Relaxed structures from a DFT study of iPrOH adsorbed on AlN(0001), with NH2 on three in four of the top Al atoms and NH3 on the rest

They can include metastable forms and reference structures, such as a clean host or a free molecule. Learned potentials proposed many of the starting structures, and made any amorphous part.

A slab (Al48C3H44N60O), relaxed in r2SCAN+rVV10 with the first 57 atoms held:
156
Lattice="10.7517 0 0 -5.3759 9.3113 0 0 0 33" pbc="T T F"
H 1.787 0.009 5
H -0.886 1.552 5
H 1.786 3.095 5
H 7.163 3.113 5
H 4.49 4.656 5
H 1.787 6.216 5
H 7.163 6.199 5
H -0.885 7.759 5
H 1.787 9.303 5
N 7.169 0.002 6.022
N 4.48 1.552 6.023
N 9.854 1.552 6.022
N 1.793 3.106 6.022
N 7.169 3.103 6.022
N -0.896 4.656 6.023
N 4.478 4.656 6.022
N -3.583 6.209 6.023
N 1.793 6.206 6.022
N -0.897 7.76 6.023
N 4.48 7.759 6.023
N -3.583 9.31 6.023
Al 3.621 0.063 6.587
Al 0.896 1.552 6.617
Al 6.199 1.552 6.587
Al 3.62 3.041 6.587
Al -1.755 3.167 6.587
Al 0.823 4.656 6.587
Al 6.272 4.656 6.617
Al -1.755 6.144 6.587
Al 3.62 6.271 6.587
Al 0.896 7.76 6.617
Al 6.199 7.759 6.587
Al 3.621 9.248 6.587
N 3.584 0 8.482
N 8.96 0 8.482
N 0.896 1.552 8.482
N 6.272 1.552 8.482
N -1.792 3.104 8.482
N 3.584 3.104 8.482
N 0.896 4.656 8.482
N 6.272 4.656 8.482
N -1.792 6.207 8.482
N 3.584 6.207 8.482
N -4.48 7.759 8.482
N 0.896 7.759 8.482
Al 1.792 0 9.07
Al 7.168 0 9.07
Al -0.896 1.552 9.07
Al 4.48 1.552 9.07
Al 1.792 3.104 9.07
Al 7.168 3.104 9.07
Al -0.896 4.656 9.07
Al 4.48 4.656 9.07
Al -3.584 6.207 9.07
Al 1.792 6.207 9.07
Al -0.896 7.759 9.07
Al 4.48 7.759 9.07
N 1.79 0.007 10.946
N 7.162 6.203 10.946
N -0.89 7.757 10.946
N -0.892 1.548 10.951
N 4.48 1.555 10.957
N 1.787 3.103 10.951
N 7.168 3.109 10.951
N -0.894 4.654 10.958
N 4.484 4.653 10.952
N 1.794 6.212 10.95
N 4.479 7.758 10.958
N 1.788 9.31 10.951
Al 8.955 0.003 11.567
Al 0.896 1.554 11.583
Al 6.278 1.556 11.565
Al 3.576 3.108 11.566
Al 8.96 3.095 11.565
Al 0.904 4.661 11.567
Al 6.271 4.655 11.584
Al -1.798 6.211 11.552
Al 3.585 6.199 11.569
Al -4.473 7.762 11.555
Al 0.899 7.759 11.58
Al -1.793 9.306 11.551
N 6.275 1.563 13.449
N -1.785 3.092 13.447
N -1.803 6.21 13.427
N -4.469 7.768 13.431
N -1.79 9.3 13.426
N 0.897 1.555 13.462
N 3.565 3.101 13.45
N 0.903 4.675 13.451
N 6.271 4.656 13.464
N 3.595 6.194 13.455
N 0.897 7.759 13.458
N 3.574 9.308 13.451
Al 4.474 1.547 13.966
Al -0.898 4.659 13.961
Al -0.897 7.748 14.048
Al 4.489 7.758 13.974
Al 1.8 0.005 14.065
Al 7.156 0.005 14.084
Al 9.859 1.538 14.09
Al 1.77 3.112 14.089
Al 7.178 3.112 14.089
Al 4.486 4.634 14.087
Al 1.806 6.226 14.092
Al 7.161 6.213 14.07
N 1.882 0.095 15.928
N 7 0.052 15.927
N 9.891 1.389 15.933
N 4.426 1.502 15.9
N 1.589 3.173 15.928
N 7.292 3.211 15.932
N 4.533 4.449 15.93
N -0.953 4.731 15.886
N 7.05 6.239 15.93
N 1.954 6.361 15.931
N -0.874 7.707 15.924
N 4.585 7.759 15.905
H 1.049 0.589 16.245
H 5.219 0.936 16.223
H 3.527 1.063 16.187
H 4.516 2.465 16.244
H -1.851 4.339 16.199
H -0.898 5.715 16.177
H 5.417 7.194 16.181
H -0.036 8.243 16.169
H 4.702 8.734 16.211
H -0.181 4.192 16.285
H 7.074 5.276 16.261
H 3.714 7.374 16.279
H -1.639 8.27 16.286
H 7.182 0.913 16.421
H 9.063 1.106 16.434
H 7.952 2.639 16.436
H 1.755 4.052 16.399
H 3.673 4.211 16.404
H 2.638 5.762 16.372
H -2.929 6.681 16.414
H -3.557 8.511 16.4
H -0.347 2.08 16.464
H 1.892 2.417 16.526
H 6.441 3.327 16.468
H 5.058 5.095 16.504
H 1.965 8.572 16.459
H 1.176 6.462 16.57
H -0.641 6.931 17.629
O -0.415 6.465 18.465
H 0.457 9.056 18.5
H -2.054 8.658 18.667
H 1.574 7.978 19.351
C 0.596 8.46 19.408
C -0.505 7.415 19.523
H -2.658 7.282 19.605
C -1.886 8.051 19.563
H 0.591 9.139 20.264
H -0.351 6.833 20.438
H -1.996 8.705 20.431

A slab (Al48C3H44N60O), relaxed in r2SCAN+rVV10 with the first 57 atoms held:
156
Lattice="10.7517 0 0 -5.3759 9.3113 0 0 0 33" pbc="T T F"
H 1.787 0.009 5
H -0.886 1.552 5
H 1.786 3.095 5
H 7.163 3.113 5
H 4.49 4.656 5
H 1.787 6.216 5
H 7.163 6.199 5
H -0.885 7.759 5
H 1.787 9.303 5
N 7.169 0.002 6.022
N 4.48 1.552 6.023
N 9.854 1.552 6.022
N 1.793 3.106 6.022
N 7.169 3.103 6.022
N -0.896 4.656 6.023
N 4.478 4.656 6.022
N -3.583 6.209 6.023
N 1.793 6.206 6.022
N -0.897 7.76 6.023
N 4.48 7.759 6.023
N -3.583 9.31 6.023
Al 3.621 0.063 6.587
Al 0.896 1.552 6.617
Al 6.199 1.552 6.587
Al 3.62 3.041 6.587
Al -1.755 3.167 6.587
Al 0.823 4.656 6.587
Al 6.272 4.656 6.617
Al -1.755 6.144 6.587
Al 3.62 6.271 6.587
Al 0.896 7.76 6.617
Al 6.199 7.759 6.587
Al 3.621 9.248 6.587
N 3.584 0 8.482
N 8.96 0 8.482
N 0.896 1.552 8.482
N 6.272 1.552 8.482
N -1.792 3.104 8.482
N 3.584 3.104 8.482
N 0.896 4.656 8.482
N 6.272 4.656 8.482
N -1.792 6.207 8.482
N 3.584 6.207 8.482
N -4.48 7.759 8.482
N 0.896 7.759 8.482
Al 1.792 0 9.07
Al 7.168 0 9.07
Al -0.896 1.552 9.07
Al 4.48 1.552 9.07
Al 1.792 3.104 9.07
Al 7.168 3.104 9.07
Al -0.896 4.656 9.07
Al 4.48 4.656 9.07
Al -3.584 6.207 9.07
Al 1.792 6.207 9.07
Al -0.896 7.759 9.07
Al 4.48 7.759 9.07
N 1.791 0.007 10.946
N 7.162 6.203 10.946
N -0.889 7.757 10.946
N -0.892 1.548 10.951
N 4.481 1.554 10.959
N 1.787 3.103 10.95
N 7.168 3.108 10.951
N -0.894 4.654 10.958
N 4.484 4.652 10.951
N 1.794 6.213 10.951
N 4.478 7.759 10.958
N 1.788 9.309 10.952
Al 8.954 0.003 11.568
Al 0.896 1.554 11.583
Al 6.279 1.555 11.568
Al 3.576 3.107 11.566
Al 8.96 3.095 11.564
Al 0.905 4.661 11.565
Al 6.271 4.654 11.582
Al -1.798 6.212 11.551
Al 3.586 6.199 11.568
Al -4.474 7.763 11.554
Al 0.898 7.759 11.583
Al -1.792 9.304 11.554
N -1.784 3.093 13.447
N 0.904 4.674 13.447
N -1.803 6.211 13.427
N -4.47 7.768 13.429
N -1.789 9.298 13.43
N 0.897 1.555 13.462
N 6.276 1.562 13.453
N 3.565 3.1 13.451
N 6.271 4.654 13.461
N 3.598 6.193 13.452
N 0.894 7.758 13.463
N 3.572 9.307 13.453
Al 4.475 1.546 13.968
Al -0.897 4.66 13.957
Al 4.489 7.758 13.973
Al 1.8 0.005 14.064
Al 7.155 0.003 14.093
Al 9.859 1.538 14.089
Al 1.77 3.113 14.088
Al 7.18 3.112 14.089
Al 4.487 4.632 14.085
Al 1.808 6.225 14.088
Al 7.159 6.212 14.061
Al -0.898 7.746 14.061
N 7 0.045 15.936
N 1.877 0.098 15.927
N 9.887 1.388 15.932
N 4.426 1.494 15.901
N 1.587 3.175 15.93
N 7.303 3.219 15.934
N 4.547 4.444 15.929
N -0.939 4.728 15.881
N 7.055 6.24 15.923
N 1.977 6.347 15.919
N -0.886 7.692 15.941
N 4.587 7.761 15.904
H 1.04 0.587 16.24
H 5.214 0.919 16.223
H 3.524 1.062 16.187
H 4.524 2.454 16.249
H -1.836 4.328 16.19
H 7.095 5.275 16.249
H -0.88 5.711 16.184
H 5.416 7.197 16.184
H -0.039 8.206 16.199
H 4.705 8.737 16.208
H -0.161 4.183 16.263
H 2.689 5.759 16.331
H 3.713 7.379 16.277
H -1.638 8.269 16.309
H 7.168 0.898 16.446
H 9.056 1.096 16.424
H 7.954 2.624 16.424
H 1.776 4.051 16.398
H 3.692 4.206 16.413
H -2.901 6.685 16.368
H -3.556 8.514 16.401
H -0.36 2.081 16.469
H 1.889 2.413 16.521
H 6.449 3.323 16.467
H 5.075 5.093 16.497
H 1.943 8.557 16.47
H 1.225 6.421 16.59
H -0.501 6.949 17.735
H -2.462 5.537 18.459
O 0.049 6.573 18.45
H -1.301 4.29 18.946
C -1.797 5.211 19.263
C -0.76 6.277 19.586
H -1.28 7.192 19.908
H -2.414 4.989 20.137
H 0.714 4.932 20.375
C 0.183 5.835 20.685
H 0.919 6.612 20.891
H -0.365 5.617 21.603

A slab (Al48C3H44N60O), relaxed in r2SCAN+rVV10 with the first 57 atoms held:
156
Lattice="10.7517 0 0 -5.3759 9.3113 0 0 0 33" pbc="T T F"
H 1.787 0.009 5
H -0.886 1.552 5
H 1.786 3.095 5
H 7.163 3.113 5
H 4.49 4.656 5
H 1.787 6.216 5
H 7.163 6.199 5
H -0.885 7.759 5
H 1.787 9.303 5
N 7.169 0.002 6.022
N 4.48 1.552 6.023
N 9.854 1.552 6.022
N 1.793 3.106 6.022
N 7.169 3.103 6.022
N -0.896 4.656 6.023
N 4.478 4.656 6.022
N -3.583 6.209 6.023
N 1.793 6.206 6.022
N -0.897 7.76 6.023
N 4.48 7.759 6.023
N -3.583 9.31 6.023
Al 3.621 0.063 6.587
Al 0.896 1.552 6.617
Al 6.199 1.552 6.587
Al 3.62 3.041 6.587
Al -1.755 3.167 6.587
Al 0.823 4.656 6.587
Al 6.272 4.656 6.617
Al -1.755 6.144 6.587
Al 3.62 6.271 6.587
Al 0.896 7.76 6.617
Al 6.199 7.759 6.587
Al 3.621 9.248 6.587
N 3.584 0 8.482
N 8.96 0 8.482
N 0.896 1.552 8.482
N 6.272 1.552 8.482
N -1.792 3.104 8.482
N 3.584 3.104 8.482
N 0.896 4.656 8.482
N 6.272 4.656 8.482
N -1.792 6.207 8.482
N 3.584 6.207 8.482
N -4.48 7.759 8.482
N 0.896 7.759 8.482
Al 1.792 0 9.07
Al 7.168 0 9.07
Al -0.896 1.552 9.07
Al 4.48 1.552 9.07
Al 1.792 3.104 9.07
Al 7.168 3.104 9.07
Al -0.896 4.656 9.07
Al 4.48 4.656 9.07
Al -3.584 6.207 9.07
Al 1.792 6.207 9.07
Al -0.896 7.759 9.07
Al 4.48 7.759 9.07
N 1.79 0.007 10.946
N 7.162 6.203 10.946
N -0.89 7.757 10.946
N -0.892 1.548 10.951
N 4.48 1.554 10.958
N 1.787 3.103 10.95
N 7.168 3.108 10.951
N -0.895 4.654 10.958
N 4.483 4.652 10.952
N 1.794 6.213 10.95
N 4.478 7.759 10.958
N 1.788 9.31 10.952
Al 8.954 0.003 11.568
Al 0.895 1.554 11.582
Al 6.278 1.555 11.567
Al 3.576 3.108 11.567
Al 8.959 3.095 11.564
Al 0.904 4.661 11.565
Al 6.271 4.654 11.583
Al -1.798 6.212 11.551
Al 3.585 6.199 11.569
Al -4.474 7.762 11.554
Al 0.898 7.759 11.582
Al -1.793 9.305 11.553
N -1.785 3.092 13.446
N 0.903 4.674 13.448
N -1.803 6.211 13.427
N -4.47 7.768 13.429
N -1.79 9.3 13.428
N 0.896 1.555 13.461
N 6.275 1.563 13.452
N 3.565 3.101 13.451
N 6.271 4.655 13.463
N 3.596 6.194 13.454
N 0.896 7.759 13.461
N 3.572 9.307 13.452
Al 4.474 1.546 13.968
Al -0.898 4.66 13.955
Al 4.488 7.758 13.974
Al 1.799 0.006 14.063
Al 7.155 0.004 14.091
Al 9.858 1.538 14.089
Al 1.769 3.112 14.088
Al 7.179 3.112 14.088
Al 4.485 4.634 14.087
Al 1.806 6.224 14.09
Al 7.16 6.213 14.065
Al -0.898 7.748 14.056
N 7.002 0.044 15.934
N 1.877 0.094 15.926
N 9.884 1.385 15.931
N 4.423 1.5 15.902
N 1.585 3.171 15.928
N 7.298 3.218 15.933
N 4.538 4.449 15.93
N -0.95 4.716 15.88
N 7.053 6.242 15.925
N 1.953 6.351 15.927
N -0.879 7.707 15.933
N 4.584 7.757 15.905
H 1.042 0.585 16.242
H 5.212 0.93 16.229
H 3.524 1.064 16.189
H 4.516 2.461 16.248
H -1.853 4.319 16.178
H -0.885 5.693 16.193
H 5.415 7.194 16.183
H -0.036 8.234 16.182
H 4.7 8.732 16.211
H -0.178 4.163 16.264
H 7.082 5.28 16.26
H 3.713 7.372 16.282
H -1.636 8.278 16.298
H 7.17 0.895 16.447
H 9.054 1.09 16.423
H 7.941 2.618 16.427
H 1.761 4.047 16.401
H 3.68 4.21 16.407
H 2.645 5.758 16.363
H -2.91 6.685 16.384
H -3.561 8.508 16.393
H -0.361 2.073 16.473
H 1.885 2.41 16.523
H 6.442 3.328 16.462
H 5.062 5.097 16.503
H 1.949 8.554 16.462
H 1.17 6.423 16.563
H -0.593 6.95 17.665
H -2.115 5.39 18.407
O -0.335 6.45 18.468
H -2.648 7.817 18.655
C -1.533 6.014 19.106
C -2.388 7.202 19.521
H -0.506 4.322 19.956
H -3.318 6.871 19.988
H -1.84 7.826 20.229
C -1.121 5.161 20.287
H -1.996 4.769 20.808
H -0.534 5.758 20.989

A slab (Al48C3H44N60O), relaxed in r2SCAN+rVV10 with the first 57 atoms held:
156
Lattice="10.7517 0 0 -5.3759 9.3113 0 0 0 33" pbc="T T F"
H 1.787 0.009 5
H -0.886 1.552 5
H 1.786 3.095 5
H 7.163 3.113 5
H 4.49 4.656 5
H 1.787 6.216 5
H 7.163 6.199 5
H -0.885 7.759 5
H 1.787 9.303 5
N 7.169 0.002 6.022
N 4.48 1.552 6.023
N 9.854 1.552 6.022
N 1.793 3.106 6.022
N 7.169 3.103 6.022
N -0.896 4.656 6.023
N 4.478 4.656 6.022
N -3.583 6.209 6.023
N 1.793 6.206 6.022
N -0.897 7.76 6.023
N 4.48 7.759 6.023
N -3.583 9.31 6.023
Al 3.621 0.063 6.587
Al 0.896 1.552 6.617
Al 6.199 1.552 6.587
Al 3.62 3.041 6.587
Al -1.755 3.167 6.587
Al 0.823 4.656 6.587
Al 6.272 4.656 6.617
Al -1.755 6.144 6.587
Al 3.62 6.271 6.587
Al 0.896 7.76 6.617
Al 6.199 7.759 6.587
Al 3.621 9.248 6.587
N 3.584 0 8.482
N 8.96 0 8.482
N 0.896 1.552 8.482
N 6.272 1.552 8.482
N -1.792 3.104 8.482
N 3.584 3.104 8.482
N 0.896 4.656 8.482
N 6.272 4.656 8.482
N -1.792 6.207 8.482
N 3.584 6.207 8.482
N -4.48 7.759 8.482
N 0.896 7.759 8.482
Al 1.792 0 9.07
Al 7.168 0 9.07
Al -0.896 1.552 9.07
Al 4.48 1.552 9.07
Al 1.792 3.104 9.07
Al 7.168 3.104 9.07
Al -0.896 4.656 9.07
Al 4.48 4.656 9.07
Al -3.584 6.207 9.07
Al 1.792 6.207 9.07
Al -0.896 7.759 9.07
Al 4.48 7.759 9.07
N 1.792 0.006 10.946
N -0.891 1.548 10.95
N 7.162 6.203 10.946
N -0.889 7.757 10.947
N 1.787 9.309 10.95
N 4.48 1.554 10.958
N 1.788 3.103 10.951
N 7.168 3.109 10.95
N -0.894 4.655 10.957
N 4.483 4.652 10.953
N 1.794 6.213 10.952
N 4.478 7.758 10.957
Al 8.952 0.003 11.563
Al 0.897 1.553 11.579
Al 6.278 1.555 11.564
Al 3.577 3.107 11.569
Al 8.96 3.097 11.561
Al 0.903 4.661 11.566
Al 6.271 4.655 11.584
Al -1.798 6.212 11.554
Al 3.585 6.2 11.568
Al -4.474 7.763 11.555
Al 0.897 7.76 11.585
Al -1.792 9.304 11.555
N 6.276 1.563 13.446
N -1.782 3.094 13.441
N -1.806 6.211 13.43
N -4.472 7.77 13.43
N -1.788 9.298 13.431
N 3.57 9.309 13.444
N 0.9 1.554 13.457
N 3.567 3.1 13.457
N 0.9 4.673 13.452
N 6.27 4.655 13.463
N 3.596 6.195 13.455
N 0.897 7.759 13.465
Al 4.479 1.544 13.971
Al -0.902 4.661 13.966
Al 4.486 7.763 13.972
Al 1.803 0.006 14.065
Al 7.155 0.01 14.095
Al 9.86 1.536 14.073
Al 1.769 3.11 14.085
Al 7.184 3.108 14.081
Al 4.485 4.635 14.086
Al 1.806 6.223 14.086
Al 7.156 6.215 14.067
Al -0.897 7.747 14.068
N 7.004 0.016 15.934
N 1.877 0.104 15.928
N 9.905 1.391 15.919
N 4.445 1.461 15.904
N 1.584 3.161 15.931
N 7.247 3.246 15.921
N 4.52 4.462 15.936
N -0.968 4.721 15.898
N 7.032 6.247 15.93
N 1.931 6.339 15.931
N -0.867 7.627 15.931
N 4.564 7.784 15.905
H 1.025 0.567 16.243
H 5.248 0.885 16.198
H 3.548 1.01 16.184
H -1.867 4.297 16.178
H -0.923 5.721 16.185
H 5.404 7.239 16.19
H 4.651 8.77 16.197
H 4.532 2.405 16.285
H 6.332 3.451 16.313
H -0.186 4.179 16.273
H 7.054 5.28 16.251
H 3.701 7.384 16.28
H -0.041 8.127 16.255
H 9.026 1.263 16.396
H -0.315 2.124 16.375
H 1.784 4.037 16.393
H 3.661 4.183 16.389
H 2.597 5.746 16.405
H -2.923 6.67 16.392
H -1.632 8.106 16.392
H -3.529 8.516 16.394
H 1.919 8.466 16.384
H 7.244 0.782 16.544
H 1.915 2.396 16.504
H 7.715 2.597 16.535
H 4.99 5.15 16.51
H 1.105 6.44 16.506
H 5.882 2.814 18.443
H 7.934 4.27 18.43
O 8.223 1.577 18.558
H 9.184 1.617 18.599
C 6.178 2.396 19.408
C 8.229 3.863 19.399
H 5.827 1.365 19.462
H -1.431 3.872 19.461
C 7.683 2.455 19.56
H 5.693 2.974 20.195
H 7.846 4.518 20.184
H 7.961 2.064 20.55
